Relaxed structures from a DFT study of these cases:
- the vacancy left by removing a top Al atom (originally bonded to 5 F) and 3 F on α-AlF3(01-12) at its fivefold site
- the etch reaction AlF3(s) + NH3(g) → AlF3(NH3)(g) of bulk AlF3 (R-3c)
- a top Al atom (originally bonded to 5 F) carrying 1 NH3 on α-AlF3(01-12) at its fivefold site
- the reaction Al* + 3 F* + NH3(g) → Al vacancy + AlF3(NH3)(g) at a top Al atom (originally bonded to 5 F) on α-AlF3(01-12) at its fivefold site
- the reaction Al* + 3 F* → Al vacancy + AlF3(g) at a top Al atom (originally bonded to 5 F) on α-AlF3(01-12) at its fivefold site
- the reaction Al* + NH3(g) → Al(NH3)* at a top Al atom (originally bonded to 5 F) on α-AlF3(01-12) at its fivefold site
- the reaction Al(NH3)* + 3 F* → Al vacancy + AlF3(NH3)(g) at a top Al atom (originally bonded to 5 F) on α-AlF3(01-12) at its fivefold site

They can include metastable forms and reference structures, such as a clean host or a free molecule. Learned potentials proposed many of the starting structures, and made any amorphous part.

A slab (Al48F144H3N), relaxed in r2SCAN+rVV10 with the first 56 atoms held:
196
Lattice="13.872 0 0 0.5614 13.8607 0 0 0 30" pbc="T T F"
F 6.68 0.451 6
F 13.616 0.451 6.001
F 3.353 3.916 6
F 10.285 3.914 6.001
F 6.958 7.379 6.001
F 13.898 7.383 6
F 3.633 10.847 6
F 10.57 10.849 6
F 1.965 0.369 7.363
F 8.901 0.369 7.363
F 3.991 1.794 7.396
F 10.927 1.794 7.397
F 5.574 3.834 7.363
F 12.509 3.834 7.362
F 0.663 5.26 7.395
F 7.6 5.259 7.396
F 2.246 7.3 7.363
F 9.181 7.299 7.362
F 4.272 8.725 7.396
F 11.207 8.725 7.395
F 5.854 10.765 7.363
F 12.791 10.765 7.363
F 0.944 12.19 7.396
F 7.88 12.19 7.396
Al 0.153 0.141 7.579
Al 7.089 0.141 7.579
Al 3.762 3.606 7.579
Al 10.697 3.606 7.58
Al 0.434 7.072 7.579
Al 7.37 7.071 7.579
Al 4.042 10.536 7.579
Al 10.978 10.537 7.579
Al 3.605 0.18 7.966
Al 10.541 0.18 7.967
Al 0.277 3.646 7.966
Al 7.214 3.645 7.967
Al 3.886 7.111 7.966
Al 10.822 7.111 7.965
Al 0.559 10.576 7.966
Al 7.494 10.576 7.966
F 6.93 1.913 8.076
F 13.866 1.913 8.076
F 2.002 3.298 8.083
F 8.938 3.297 8.086
F 3.603 5.378 8.076
F 10.539 5.378 8.075
F 5.611 6.763 8.085
F 12.546 6.763 8.082
F 7.211 8.843 8.075
F 14.147 8.843 8.077
F 2.283 10.227 8.084
F 9.219 10.228 8.083
F 3.883 12.308 8.076
F 10.819 12.308 8.077
F 5.891 13.693 8.084
F 12.827 13.693 8.084
F 4.143 3.339 9.42
F 0.814 6.802 9.421
F 7.747 6.808 9.424
F 4.421 10.27 9.423
F 11.356 10.266 9.419
F 1.097 13.728 9.419
F 8.027 13.734 9.423
F 11.057 3.36 9.462
F 3.293 0.604 9.615
F 10.225 0.6 9.614
F 6.919 4.073 9.618
F 13.842 4.073 9.612
F 3.57 7.537 9.614
F 10.509 7.519 9.618
F 7.179 11.001 9.614
F 14.116 10.999 9.615
F 5.458 0.6 10.882
F 12.396 0.585 10.873
F 0.684 2.009 10.867
F 7.605 2.017 10.881
F 2.137 4.067 10.864
F 9.074 4.065 10.949
F 4.276 5.485 10.882
F 11.213 5.475 10.943
F 5.734 7.534 10.874
F 12.674 7.524 10.87
F 0.946 8.943 10.881
F 7.88 8.951 10.88
F 2.409 10.992 10.876
F 9.343 10.997 10.878
F 4.556 12.413 10.882
F 11.492 12.403 10.866
Al 0.276 0.274 11.131
Al 7.212 0.279 11.138
Al 3.883 3.743 11.135
Al 0.551 7.202 11.137
Al 7.487 7.21 11.14
Al 4.161 10.674 11.139
Al 11.095 10.67 11.134
Al 10.828 3.733 11.227
Al 10.68 0.269 11.343
Al 0.426 3.739 11.341
Al 4.023 7.213 11.349
Al 0.695 10.672 11.348
Al 7.63 10.678 11.349
Al 3.744 0.282 11.35
Al 7.353 3.749 11.355
Al 10.958 7.209 11.354
F 3.492 2.045 11.614
F 10.434 2.015 11.627
F 5.594 3.422 11.6
F 12.564 3.393 11.61
F 7.092 5.515 11.614
F 14.048 5.502 11.618
F 2.27 6.889 11.611
F 9.201 6.897 11.618
F 3.773 8.976 11.615
F 10.705 8.978 11.6
F 5.876 10.354 11.613
F 12.814 10.351 11.611
F 7.378 12.441 11.614
F 14.323 12.436 11.614
F 2.553 13.813 11.612
F 9.486 13.806 11.609
F 6.912 0.744 12.878
F 13.838 0.745 12.865
F 3.58 4.207 12.877
F 7.167 7.683 12.875
F 14.115 7.666 12.875
F 3.851 11.14 12.877
F 10.789 11.134 12.875
F 10.586 4.129 12.974
F 4.134 0.01 13.07
F 0.871 3.466 13.051
F 7.685 3.472 13.074
F 4.412 6.944 13.07
F 11.364 6.998 13.066
F 1.088 10.395 13.066
F 8.016 10.403 13.07
F 11.623 13.803 13.058
F 11.232 2.07 14.337
F 12.728 4.118 14.332
F 2.123 0.639 14.416
F 4.262 2.147 14.41
F 7.862 5.624 14.419
F 2.395 7.584 14.408
F 9.321 7.609 14.41
F 4.545 9.08 14.419
F 11.492 9.089 14.448
F 6.002 11.037 14.425
F 12.946 11.044 14.401
F 1.241 12.534 14.385
F 8.15 12.54 14.397
Al 0.384 0.407 14.505
Al 7.307 0.416 14.527
F 9.057 0.619 14.471
Al 3.98 3.885 14.528
F 5.718 4.108 14.467
F 0.963 5.617 14.452
Al 0.653 7.355 14.523
Al 7.584 7.358 14.521
Al 4.26 10.816 14.525
Al 11.202 10.819 14.524
Al 10.988 3.826 14.731
Al 3.885 0.4 14.91
Al 10.841 0.386 14.875
Al 0.562 3.86 14.865
Al 7.496 3.863 14.907
Al 4.157 7.334 14.909
Al 11.088 7.334 14.897
Al 0.836 10.798 14.899
Al 7.769 10.798 14.909
F 9.247 3.515 15.028
F 10.759 5.579 15.043
F 5.679 0.081 15.096
F 12.641 0.058 15.089
F 0.244 2.054 15.114
F 7.159 2.053 15.139
F 2.354 3.557 15.113
F 3.839 5.535 15.123
F 5.955 7.034 15.101
F 12.905 7.026 15.105
F 0.523 9.002 15.131
F 7.448 9.004 15.137
F 2.634 10.489 15.099
F 9.57 10.497 15.091
F 4.13 12.462 15.132
F 11.081 12.457 15.153
F 3.594 0.823 16.492
F 10.614 0.819 16.489
F 0.236 4.217 16.481
F 7.252 4.275 16.505
F 3.853 7.74 16.493
F 10.806 7.716 16.496
F 0.541 11.234 16.478
F 7.494 11.232 16.491
N 11.36 3.533 16.642
H 11.16 2.562 16.902
H 12.333 3.746 16.886
H 10.77 4.124 17.223

A slab (Al48F144H3N), relaxed in r2SCAN+rVV10 with the first 56 atoms held:
196
Lattice="13.872 0 0 0.5614 13.8607 0 0 0 30" pbc="T T F"
F 6.68 0.451 6
F 13.616 0.451 6.001
F 3.353 3.916 6
F 10.285 3.914 6.001
F 6.958 7.379 6.001
F 13.898 7.383 6
F 3.633 10.847 6
F 10.57 10.849 6
F 1.965 0.369 7.363
F 8.901 0.369 7.363
F 3.991 1.794 7.396
F 10.927 1.794 7.397
F 5.574 3.834 7.363
F 12.509 3.834 7.362
F 0.663 5.26 7.395
F 7.6 5.259 7.396
F 2.246 7.3 7.363
F 9.181 7.299 7.362
F 4.272 8.725 7.396
F 11.207 8.725 7.395
F 5.854 10.765 7.363
F 12.791 10.765 7.363
F 0.944 12.19 7.396
F 7.88 12.19 7.396
Al 0.153 0.141 7.579
Al 7.089 0.141 7.579
Al 3.762 3.606 7.579
Al 10.697 3.606 7.58
Al 0.434 7.072 7.579
Al 7.37 7.071 7.579
Al 4.042 10.536 7.579
Al 10.978 10.537 7.579
Al 3.605 0.18 7.966
Al 10.541 0.18 7.967
Al 0.277 3.646 7.966
Al 7.214 3.645 7.967
Al 3.886 7.111 7.966
Al 10.822 7.111 7.965
Al 0.559 10.576 7.966
Al 7.494 10.576 7.966
F 6.93 1.913 8.076
F 13.866 1.913 8.076
F 2.002 3.298 8.083
F 8.938 3.297 8.086
F 3.603 5.378 8.076
F 10.539 5.378 8.075
F 5.611 6.763 8.085
F 12.546 6.763 8.082
F 7.211 8.843 8.075
F 14.147 8.843 8.077
F 2.283 10.227 8.084
F 9.219 10.228 8.083
F 3.883 12.308 8.076
F 10.819 12.308 8.077
F 5.891 13.693 8.084
F 12.827 13.693 8.084
F 4.143 3.339 9.42
F 0.815 6.802 9.421
F 7.747 6.808 9.424
F 4.42 10.27 9.423
F 11.356 10.266 9.419
F 1.097 13.728 9.419
F 8.027 13.734 9.423
F 11.058 3.359 9.462
F 3.293 0.605 9.615
F 10.225 0.6 9.614
F 6.919 4.073 9.618
F 13.843 4.073 9.612
F 3.57 7.537 9.614
F 10.508 7.519 9.617
F 7.179 11.001 9.614
F 14.116 10.999 9.615
F 5.458 0.6 10.882
F 12.396 0.585 10.873
F 0.685 2.009 10.868
F 7.605 2.017 10.882
F 2.138 4.067 10.865
F 4.276 5.485 10.882
F 11.213 5.475 10.943
F 5.734 7.534 10.874
F 12.674 7.524 10.869
F 0.946 8.943 10.881
F 7.88 8.95 10.881
F 2.409 10.992 10.876
F 9.343 10.997 10.878
F 4.556 12.413 10.882
F 11.492 12.403 10.866
F 9.074 4.064 10.951
Al 0.276 0.274 11.131
Al 7.212 0.279 11.138
Al 3.883 3.744 11.136
Al 0.55 7.202 11.136
Al 7.486 7.21 11.141
Al 4.16 10.674 11.139
Al 11.095 10.67 11.134
Al 10.828 3.732 11.227
Al 3.745 0.282 11.35
Al 10.68 0.269 11.344
Al 0.426 3.739 11.341
Al 4.023 7.214 11.348
Al 0.695 10.672 11.347
Al 7.63 10.678 11.35
Al 7.353 3.749 11.356
Al 10.958 7.209 11.354
F 3.492 2.045 11.614
F 10.434 2.015 11.627
F 5.594 3.422 11.599
F 12.565 3.392 11.61
F 7.092 5.515 11.614
F 14.047 5.502 11.618
F 2.27 6.889 11.611
F 9.201 6.897 11.618
F 3.772 8.977 11.615
F 10.705 8.978 11.6
F 5.876 10.354 11.613
F 12.814 10.35 11.611
F 7.378 12.441 11.614
F 14.323 12.436 11.614
F 2.553 13.813 11.612
F 9.486 13.806 11.609
F 6.912 0.744 12.878
F 13.838 0.745 12.865
F 3.582 4.207 12.878
F 7.167 7.682 12.876
F 14.114 7.666 12.875
F 3.851 11.141 12.876
F 10.789 11.134 12.875
F 10.587 4.128 12.973
F 4.135 0.009 13.07
F 0.872 3.466 13.052
F 7.681 3.474 13.076
F 4.412 6.945 13.069
F 11.363 6.999 13.066
F 1.089 10.394 13.066
F 8.015 10.402 13.07
F 11.623 13.802 13.058
F 11.234 2.068 14.337
F 12.729 4.116 14.332
F 2.123 0.639 14.415
F 4.262 2.147 14.408
F 7.86 5.625 14.425
F 2.394 7.585 14.403
F 9.32 7.609 14.41
F 4.544 9.081 14.417
F 6.002 11.037 14.425
F 12.946 11.044 14.399
F 1.241 12.534 14.385
F 8.15 12.539 14.394
Al 0.385 0.407 14.505
Al 7.308 0.415 14.527
F 9.057 0.618 14.472
Al 3.979 3.885 14.529
F 5.718 4.108 14.479
F 0.964 5.617 14.453
Al 0.653 7.355 14.523
Al 7.583 7.359 14.523
F 11.491 9.088 14.451
Al 4.26 10.817 14.525
Al 11.202 10.819 14.524
Al 10.989 3.825 14.73
Al 3.886 0.4 14.909
Al 10.842 0.385 14.876
Al 0.562 3.86 14.866
Al 7.498 3.862 14.911
Al 4.154 7.335 14.907
Al 11.087 7.332 14.897
Al 0.835 10.798 14.899
Al 7.769 10.799 14.908
F 9.248 3.511 15.023
F 10.758 5.578 15.041
F 5.68 0.08 15.096
F 12.642 0.057 15.09
F 0.246 2.053 15.115
F 7.16 2.052 15.139
F 2.354 3.557 15.115
F 3.837 5.536 15.121
F 5.953 7.035 15.103
F 12.904 7.025 15.104
F 0.523 9.002 15.131
F 7.448 9.004 15.139
F 2.634 10.489 15.099
F 9.57 10.497 15.091
F 4.13 12.462 15.131
F 11.082 12.456 15.154
F 3.596 0.825 16.491
F 10.615 0.82 16.489
F 0.234 4.219 16.481
F 7.265 4.269 16.512
F 3.847 7.741 16.49
F 10.806 7.71 16.498
F 0.538 11.233 16.477
F 7.495 11.238 16.489
N 11.357 3.534 16.642
H 11.164 2.561 16.901
H 12.328 3.754 16.889
H 10.761 4.119 17.222
